Relaxed surfaces of GeLi2Mn2O5 (P21)

Miller indices refer to the conventional cell with roughly a = 5.5 Å, b = 5.1 Å, c = 8.7 Å, beta = 108.6°. A slab's termination, or an adsorbate's site, needn't be the most stable one. Unless it was free, the lattice is the bulk crystal's, which may come from another functional.

A (100) slab (8 Ge, 16 Li, 16 Mn and 40 O atoms), relaxed in r2SCAN with the first 32 atoms held:
80
Lattice="5.1174 0 0 0 17.068 0 0 0 24.1551" pbc="T T F"
Ge 5.096 1.843 10.398
O 3.336 1.854 10.364
O 3.336 10.388 10.364
Ge 5.096 10.377 10.398
O 0.606 3.464 10.637
O 0.606 11.998 10.637
Li 2.589 3.674 10.674
Li 2.589 12.208 10.674
O 3.084 7.328 11.17
O 3.084 15.862 11.17
Mn 0.025 7.338 11.444
Mn 0.025 15.872 11.444
Li 2.558 0.679 11.734
O 0.568 0.78 11.673
Li 2.558 9.213 11.734
O 0.568 9.314 11.673
Mn 0.024 4.242 12.439
O 3.126 4.265 12.421
Mn 0.024 12.776 12.439
O 3.126 12.799 12.421
Mn 2.583 6.132 12.832
Mn 2.583 14.666 12.832
O 0.567 6.109 12.85
O 0.567 14.643 12.85
Li 5.117 1.16 13.537
Li 5.117 9.694 13.537
O 3.127 1.059 13.598
O 3.127 9.593 13.598
Mn 2.583 3.035 13.827
Mn 2.583 11.569 13.827
O 0.525 3.046 14.101
O 0.525 11.58 14.101
O 3.128 2.46 7.126
O 3.128 10.994 7.126
Mn 5.05 2.549 7.265
Mn 5.05 11.083 7.265
O 0.584 4.307 7.49
O 0.584 12.841 7.49
Mn 2.499 4.262 7.604
Mn 2.499 12.796 7.604
O 3.167 7.808 8.377
Li 5.045 7.892 8.435
O 3.167 16.342 8.377
Li 5.045 16.426 8.435
Mn 2.585 1.201 8.504
Mn 2.585 9.735 8.504
O 0.518 1.214 8.799
O 0.518 9.747 8.799
Li 0.034 4.902 9.224
Li 0.034 13.436 9.224
O 3.168 5.084 9.331
O 3.168 13.618 9.331
O 0.786 6.697 9.623
Ge 2.546 6.71 9.582
O 0.785 15.231 9.623
Ge 2.546 15.244 9.582
Li 0.047 6.661 14.64
Li 0.047 15.195 14.64
O 3.173 6.905 14.651
O 3.173 15.439 14.651
O 0.789 8.499 14.924
Ge 2.559 8.528 14.894
O 0.79 17.033 14.924
Ge 2.559 17.062 14.894
O 3.369 3.73 15.661
Ge 0.027 3.775 15.69
Ge 0.027 12.309 15.69
O 3.369 12.264 15.661
Li 2.522 5.472 15.788
Li 2.522 14.006 15.788
O 0.672 5.348 15.87
O 0.672 13.882 15.87
O 3.101 0.66 16.441
O 3.101 9.194 16.44
Mn 5.066 0.807 16.519
Mn 5.066 9.341 16.519
Li 2.505 2.465 16.799
Li 2.505 10.999 16.799
O 0.626 2.603 16.879
O 0.626 11.138 16.879

A (101) slab (12 Ge, 24 Li, 24 Mn and 60 O atoms), relaxed in r2SCAN:
120
Lattice="5.1174 0 0 0 23.2802 0 0 0 25.6911" pbc="T T F"
Mn 2.48 0.339 7.421
O 0.521 0.467 7.429
Mn 2.48 11.979 7.421
O 0.521 12.108 7.429
O 3.169 10.217 7.933
Li 5.055 10.322 7.915
O 3.169 21.857 7.933
Li 5.055 21.962 7.915
O 0.657 3.313 8.031
O 0.657 14.953 8.031
Li 2.509 3.487 8.119
Li 2.509 15.127 8.119
Ge 0.003 1.782 8.502
O 3.343 1.8 8.454
Ge 0.003 13.422 8.502
O 3.343 13.441 8.454
O 0.597 6.756 8.653
O 0.597 18.396 8.653
Mn 2.498 6.737 8.799
Mn 2.498 18.377 8.799
Mn 0.044 4.943 9.082
O 3.133 4.896 9.142
O 3.133 16.536 9.142
Mn 0.044 16.583 9.082
O 0.791 9.807 9.54
Ge 2.547 9.783 9.525
O 0.791 21.447 9.54
Ge 2.547 21.423 9.525
Li 0.042 7.995 9.94
Li 0.042 19.635 9.94
O 3.189 8.23 9.997
O 3.189 19.87 9.997
O 0.552 1.412 10.145
O 0.552 13.053 10.145
Li 2.552 1.381 10.308
Li 2.552 13.021 10.308
O 3.079 11.088 10.629
O 3.079 22.728 10.629
Mn 0.02 11.212 10.866
Mn 0.02 22.852 10.866
Mn 2.594 4.445 10.984
Mn 2.594 16.085 10.984
O 0.531 4.559 11.2
O 0.531 16.199 11.2
Li 0.011 2.654 11.603
Li 0.011 14.294 11.603
O 3.129 2.597 11.728
O 3.129 14.237 11.728
O 0.627 7.382 11.816
Li 2.601 7.588 11.789
O 0.627 19.022 11.816
Li 2.601 19.228 11.789
O 3.349 5.835 12.314
Ge 5.112 5.826 12.328
O 3.349 17.475 12.314
Ge 5.112 17.466 12.328
O 0.583 10.777 12.666
Mn 2.597 10.805 12.666
O 0.583 22.417 12.666
Mn 2.597 22.446 12.666
Mn 0.038 8.904 13.025
O 3.142 8.933 13.025
Mn 0.038 20.545 13.025
O 3.142 20.573 13.025
O 0.79 2.235 13.377
Ge 2.553 2.244 13.363
O 0.79 13.875 13.377
Ge 2.553 13.884 13.363
Li 0.042 0.482 13.902
O 3.186 0.688 13.875
Li 0.042 12.122 13.902
O 3.186 12.328 13.875
O 0.57 5.473 13.963
O 0.57 17.113 13.963
Li 2.569 5.416 14.088
Li 2.569 17.056 14.088
O 3.09 3.511 14.491
O 3.09 15.151 14.491
Mn 0.035 3.625 14.707
Mn 0.035 15.265 14.707
Mn 2.578 8.498 14.825
Mn 2.578 20.138 14.825
O 0.521 8.622 15.062
O 0.521 20.262 15.062
Li 5.111 6.689 15.383
Li 5.111 18.329 15.383
O 3.11 6.657 15.546
O 3.11 18.298 15.546
O 0.631 11.48 15.694
O 0.631 23.12 15.694
Li 2.6 0.075 15.751
Li 2.6 11.715 15.751
O 3.35 9.903 16.151
Ge 5.106 9.927 16.166
O 3.35 21.543 16.151
Ge 5.106 21.567 16.166
O 0.574 3.174 16.549
O 0.574 14.814 16.549
Mn 2.602 3.127 16.609
Mn 2.602 14.767 16.609
Mn 5.056 1.333 16.892
Mn 5.056 12.973 16.892
O 3.155 1.314 17.038
O 3.155 12.954 17.038
O 0.784 6.269 17.237
Ge 2.561 6.288 17.189
O 0.784 17.909 17.237
Ge 2.561 17.928 17.189
Li 5.068 4.582 17.572
Li 5.068 16.223 17.572
O 3.216 4.757 17.66
O 3.216 16.397 17.66
Li 2.496 9.388 17.776
O 0.61 9.493 17.758
Li 2.496 21.028 17.776
O 0.61 21.133 17.758
O 3.08 7.602 18.262
Mn 5.039 7.731 18.27
O 3.08 19.242 18.262
Mn 5.039 19.371 18.27

A (001) slab (4 Ge, 8 Li, 8 Mn and 20 O atoms), relaxed in r2SCAN:
40
Lattice="5.1174 0 0 0 5.592 0 0 0 28.8324" pbc="T T F"
O 3.137 3.699 7.108
Li 2.525 1.967 7.312
Mn 5.005 3.668 7.256
O 0.65 1.832 7.409
Mn 2.606 4.627 8.704
O 3.35 0.975 8.765
Ge 5.11 1.002 8.798
O 0.547 4.892 8.799
O 0.571 1.822 10.246
Li 2.564 1.873 10.335
Li 0.007 3.721 10.462
O 3.131 3.77 10.541
O 3.086 0.717 11.912
Mn 0.022 0.964 12.028
O 0.783 4.629 12.009
Ge 2.544 4.607 11.975
O 3.173 3.849 13.429
O 0.58 1.907 13.631
Mn 2.594 1.893 13.584
Li 0.038 3.745 13.638
Mn 0.035 0.892 15.248
O 3.139 0.878 15.201
Li 2.597 4.632 15.194
O 0.615 4.528 15.404
Mn 2.58 1.821 16.804
O 3.342 3.748 16.823
O 0.527 2.068 16.921
Ge 5.102 3.77 16.858
O 0.572 4.607 18.291
Li 2.565 4.656 18.37
Li 0.006 0.912 18.497
O 3.13 0.963 18.587
Ge 2.551 1.783 20.034
O 3.105 3.485 20.033
O 0.792 1.81 20.067
Mn 0.048 3.75 20.128
O 3.209 0.953 21.423
Li 5.083 0.818 21.52
Mn 2.446 4.709 21.576
O 0.578 4.678 21.724

A (010) slab (12 Ge, 24 Li, 24 Mn and 60 O atoms), relaxed in r2SCAN with the first 60 atoms held:
120
Lattice="5.592 0 0 -0.0219 16.1183 0 0 0 29.4605" pbc="T T F"
Li 3.726 0.069 11.479
Mn 0.975 1.606 11.505
Li 3.742 3.247 11.51
Mn 0.896 4.857 11.504
Ge 3.772 6.451 11.458
Li 0.919 8.129 11.479
Mn 3.76 9.665 11.505
Li 0.935 11.306 11.51
Mn 3.681 12.917 11.504
Ge 0.965 14.51 11.458
O 1.899 3.23 12.047
O 2.072 6.533 12.005
O 4.626 7.875 12.048
O 4.684 11.289 12.047
O 4.857 14.593 12.005
O 1.82 15.934 12.048
O 4.53 4.999 12.086
O 1.723 13.058 12.086
O 4.634 1.629 12.257
O 1.827 9.688 12.257
Ge 4.605 1.608 14.017
Li 4.651 7.99 14.038
Ge 1.798 9.667 14.017
Li 1.844 16.049 14.038
Mn 1.889 3.202 14.063
Li 4.635 4.813 14.069
Mn 1.81 6.453 14.063
Mn 4.674 11.261 14.063
Li 1.828 12.872 14.069
Mn 4.595 14.513 14.063
O 3.751 0.185 14.607
O 0.713 1.526 14.564
O 3.847 3.06 14.644
O 0.886 4.83 14.606
O 0.944 8.244 14.607
O 3.498 9.585 14.564
O 1.04 11.12 14.644
O 3.671 12.889 14.606
O 3.743 6.43 14.816
O 0.936 14.489 14.816
Li 3.726 0.069 16.597
Mn 0.975 1.606 16.622
Li 3.742 3.247 16.628
Mn 0.896 4.857 16.621
Ge 3.772 6.451 16.576
Li 0.919 8.129 16.597
Mn 3.76 9.665 16.622
Li 0.935 11.306 16.628
Mn 3.681 12.917 16.621
Ge 0.965 14.51 16.576
O 2.072 6.533 17.123
O 4.857 14.593 17.123
O 1.899 3.23 17.165
O 4.53 4.999 17.203
O 4.626 7.875 17.166
O 4.684 11.289 17.165
O 1.723 13.058 17.203
O 1.82 15.934 17.166
O 4.634 1.629 17.375
O 1.827 9.688 17.375
O 5.208 0.121 7.613
O 2.397 8.181 7.612
Ge 4.664 1.338 8.753
O 3.881 2.948 8.76
Mn 1.809 6.613 8.77
Ge 1.855 9.397 8.753
O 1.072 11.007 8.763
Mn 4.594 14.672 8.77
Li 1.677 0.01 9
Mn 1.932 3.251 9.035
Li 4.704 4.769 9.01
Li 4.464 8.069 9.003
Mn 4.715 11.311 9.035
Li 1.895 12.83 9.01
O 0.977 4.92 9.373
O 3.76 12.98 9.373
O 0.694 1.707 9.486
O 3.478 9.766 9.485
O 3.559 0.258 9.631
O 0.75 8.316 9.631
O 3.735 6.374 9.687
O 0.928 14.434 9.687
Ge 4.625 1.623 19.138
Ge 1.818 9.682 19.138
Mn 1.892 3.246 19.24
Li 4.625 4.848 19.173
Mn 1.803 6.487 19.208
Li 4.637 7.998 19.152
Mn 4.677 11.305 19.24
Li 1.818 12.907 19.173
Mn 4.588 14.547 19.208
Li 1.83 16.057 19.152
O 3.731 0.234 19.744
O 0.723 1.524 19.679
O 3.885 3.086 19.741
O 0.847 4.861 19.669
O 0.924 8.293 19.744
O 3.508 9.583 19.679
O 1.078 11.145 19.741
O 3.632 12.921 19.669
O 3.741 6.445 19.841
O 0.934 14.504 19.841
Li 3.663 3.533 21.612
Ge 3.692 6.448 21.627
Li 0.786 7.8 21.639
Li 0.856 11.593 21.612
Ge 0.885 14.507 21.626
Li 3.57 15.86 21.639
Mn 1.244 1.574 21.741
Mn 0.852 4.844 21.717
Mn 4.029 9.633 21.741
Mn 3.636 12.903 21.717
O 1.901 3.266 21.909
O 4.685 11.325 21.908
O 2.002 6.505 22.052
O 4.787 14.564 22.051
O 4.54 5.032 22.173
O 4.58 7.867 22.154
O 1.733 13.091 22.173
O 1.773 15.926 22.154

A (100) slab (16 Ge, 32 Li, 32 Mn and 80 O atoms), relaxed in r2SCAN:
160
Lattice="5.1174 0 0 0 34.136 0 0 0 25.2713" pbc="T T F"
O 3.123 21.354 7.125
O 3.127 29.922 7.073
Mn 5.053 30.011 7.214
Mn 5.048 21.447 7.265
O 0.577 31.781 7.44
O 0.577 23.218 7.462
Mn 2.489 23.151 7.599
Mn 2.488 31.707 7.565
O 3.168 1.149 8.393
Li 5.055 1.255 8.419
O 3.187 9.631 8.444
O 3.194 18.166 8.444
O 3.175 26.729 8.379
Li 5.05 26.796 8.413
Mn 2.585 28.642 8.439
Li 5.062 9.77 8.502
Li 5.061 18.268 8.508
Mn 2.594 20.071 8.497
Mn 2.494 2.964 8.736
O 0.519 28.68 8.732
O 0.528 3.065 8.81
Mn 2.503 11.435 8.798
O 0.527 20.122 8.789
O 0.538 11.554 8.867
Li 0.035 23.811 9.198
Li 0.036 32.357 9.179
O 3.171 24.003 9.314
O 3.173 32.541 9.296
O 3.232 6.883 9.44
Li 5.081 6.773 9.495
Li 5.079 15.304 9.506
O 3.231 15.426 9.45
O 0.788 0.029 9.609
Ge 2.547 0.01 9.587
O 0.812 8.497 9.644
Ge 2.588 8.46 9.625
O 0.814 17.031 9.646
Ge 2.592 17.012 9.618
O 0.79 25.622 9.61
Ge 2.55 25.622 9.579
O 3.343 20.778 10.338
O 3.337 29.322 10.289
Ge 5.095 29.307 10.334
O 3.341 3.729 10.358
Ge 5.111 3.715 10.368
O 3.346 12.247 10.398
Ge 5.116 12.234 10.411
Ge 5.1 20.763 10.385
O 0.613 5.331 10.623
O 0.619 13.85 10.634
O 0.614 22.388 10.584
O 0.606 30.935 10.558
Li 2.595 31.116 10.642
Li 2.601 5.577 10.659
Li 2.606 14.113 10.656
Li 2.6 22.583 10.657
O 3.082 0.635 11.179
O 3.082 9.167 11.227
O 3.087 17.699 11.231
O 3.084 26.235 11.177
Mn 0.027 0.66 11.444
Mn 0.021 26.245 11.435
Mn 0.034 9.194 11.473
Mn 0.03 17.711 11.466
O 0.572 28.244 11.6
O 0.563 2.648 11.658
O 0.564 11.169 11.71
Li 2.574 19.575 11.719
O 0.575 19.695 11.653
Li 2.566 28.114 11.677
Li 2.56 2.518 11.77
Li 2.568 11.052 11.814
Mn 0.024 6.098 12.445
O 3.136 14.627 12.449
Mn 0.041 23.148 12.408
O 3.137 23.175 12.394
Mn 0.038 31.674 12.393
O 3.13 31.703 12.391
O 3.13 6.101 12.455
Mn 0.027 14.627 12.452
O 0.577 25.027 12.819
Mn 2.586 25.027 12.817
O 0.571 33.553 12.818
Mn 2.583 33.556 12.828
O 0.572 7.951 12.88
Mn 2.596 7.98 12.879
O 0.578 16.479 12.873
Mn 2.6 16.506 12.86
Li 0.002 3 13.502
Li 0.015 20.079 13.549
Li 0.009 28.601 13.456
O 3.122 2.87 13.615
Li 0.007 11.54 13.593
O 3.134 19.96 13.615
O 3.123 28.485 13.56
O 3.131 11.41 13.67
Mn 2.586 4.858 13.829
Mn 2.579 13.409 13.834
Mn 2.588 21.943 13.802
Mn 2.593 30.459 13.798
O 0.528 21.955 14.038
O 0.524 30.486 14.044
O 0.524 4.883 14.094
O 0.526 13.419 14.092
Li 0.036 8.538 14.629
Li 0.041 17.071 14.611
Li 0.047 25.54 14.613
O 3.178 25.803 14.635
Li 0.043 34.077 14.614
O 3.172 0.187 14.65
O 3.165 8.72 14.713
O 3.173 17.265 14.684
O 0.782 1.788 14.915
Ge 2.552 1.802 14.905
Ge 2.537 10.347 14.936
O 0.784 18.876 14.93
Ge 2.542 18.891 14.883
O 0.788 27.407 14.871
Ge 2.557 27.419 14.859
O 0.778 10.332 14.982
O 3.372 22.623 15.622
Ge 0.029 31.193 15.646
O 3.371 31.156 15.627
O 3.347 5.489 15.664
Ge 5.106 5.508 15.686
O 3.348 14.032 15.659
Ge 5.109 14.032 15.69
Ge 0.033 22.641 15.651
O 0.672 24.228 15.819
Li 2.52 24.35 15.763
O 0.673 32.77 15.832
Li 2.522 32.88 15.777
O 0.614 7.113 15.976
O 0.612 15.651 15.954
Li 2.595 7.297 16.092
Li 2.594 15.843 16.07
O 3.097 28.098 16.403
O 3.087 2.453 16.463
Mn 5.053 2.554 16.537
O 3.078 10.975 16.538
O 3.086 19.531 16.479
Mn 5.062 28.217 16.471
Mn 0.027 11.013 16.831
Mn 0.035 19.582 16.771
Li 2.502 21.386 16.76
O 0.635 21.487 16.824
Li 2.504 29.883 16.768
O 0.628 30.021 16.826
Li 2.497 4.263 16.853
O 0.61 4.37 16.88
O 0.616 12.926 16.891
Li 2.491 12.859 16.857
Mn 5.047 7.948 17.707
Mn 5.047 16.504 17.67
O 3.136 7.874 17.831
O 3.135 16.436 17.806
Mn 2.49 18.207 18.002
Mn 2.495 9.645 18.056
O 0.565 18.3 18.143
O 0.569 9.733 18.198
